Relaxed point defects in PbZrI6 (P-31c)

Each is one defect in a periodic cell, named by the atoms that it adds and removes. Nearby atoms may have rearranged, and its site needn't be the most stable one. Unless it was free, the lattice is the bulk crystal's, which may come from another functional.

One interstitial H atom (HI36Pb6Zr6, charge +1), loosely relaxed in r2SCAN+rVV10:
49
Lattice="11.3624 6.5601 0 0 13.1201 0 0 0 13.4651" pbc="T T T"
H 11.341 8.83 0.32
I 10.158 8.934 1.539
I 6.099 10.869 1.621
I 2.311 4.282 1.677
I 6.496 6.388 1.66
I 2.58 8.933 1.658
I 2.657 12.953 1.679
I 10.314 12.996 1.71
I 6.359 15.488 1.665
I 9.9 17.376 1.703
Pb 3.862 6.564 3.342
Zr 3.814 10.907 3.336
Pb 7.555 13.112 3.345
Zr 7.561 17.446 3.396
Zr 0.118 4.51 3.469
Pb 0.047 12.929 3.479
I 9.016 10.622 4.819
I 1.231 2.386 5.033
I 5.023 8.93 5.048
I 5.231 4.282 5.072
I 8.674 6.376 5.081
I 1.494 10.784 5.107
I 4.897 12.936 5.059
I 8.757 15.469 5.096
I 1.144 6.443 5.163
I 6.448 6.685 8.415
I 2.309 8.79 8.422
I 9.878 8.804 8.384
I 6.351 10.721 8.371
I 10.229 13.224 8.42
I 2.661 13.281 8.418
I 6.067 15.439 8.428
I 10.12 17.235 8.393
I 2.479 4.155 8.489
Pb 3.771 6.555 10.137
Zr 7.555 8.745 10.072
Pb 7.534 13.126 10.092
Zr 3.792 15.308 10.112
Zr 11.346 15.273 10.118
Pb 11.304 19.625 10.069
I 1.353 2.235 11.816
I 1.083 6.682 11.827
I 8.663 6.714 11.811
I 5.244 8.823 11.785
I 1.181 10.707 11.806
I 8.762 10.749 11.77
I 4.835 13.254 11.814
I 9.015 15.347 11.804
I 4.933 4.145 11.865

One interstitial H atom (HI36Pb6Zr6, charge -1), loosely relaxed in r2SCAN+rVV10:
49
Lattice="11.3624 6.5601 0 0 13.1201 0 0 0 13.4651" pbc="T T T"
I 10.116 8.853 1.618
I 2.631 8.964 1.642
I 2.164 4.308 1.669
I 6.398 6.359 1.656
I 6.13 10.775 1.659
I 2.706 12.966 1.689
I 10.628 13.516 1.723
I 6.36 15.433 1.67
I 9.857 17.442 1.66
H 9.293 11.204 2.627
Pb 7.873 12.9 3.217
Zr 11.01 11.076 3.258
Zr 7.527 17.434 3.333
Pb 0.015 0.038 3.4
Pb 3.643 6.474 3.362
Zr 3.827 10.918 3.396
I 1.049 2.476 5.011
I 5.196 4.26 5.043
I 8.656 6.368 5.043
I 5.024 12.958 4.974
I 8.73 15.469 5.036
I 1.084 6.369 5.127
I 4.99 8.893 5.061
I 1.498 10.84 5.07
I 9.043 10.96 5.42
I 2.578 4.153 8.397
I 6.475 6.709 8.394
I 2.353 8.841 8.415
I 9.91 8.81 8.425
I 6.346 10.716 8.444
I 2.68 13.269 8.373
I 10.272 13.278 8.418
I 6.122 15.369 8.398
I 10.177 17.285 8.394
Pb 3.794 6.546 10.084
Zr 0.026 8.748 10.106
Zr 7.589 8.732 10.115
Pb 0.01 13.106 10.105
Pb 7.59 13.124 10.106
Zr 3.794 15.295 10.09
I 1.477 2.228 11.788
I 4.99 4.155 11.8
I 1.125 6.704 11.8
I 8.678 6.675 11.805
I 5.261 8.769 11.808
I 1.214 10.725 11.833
I 8.781 10.726 11.824
I 4.89 13.243 11.792
I 9.051 15.382 11.787
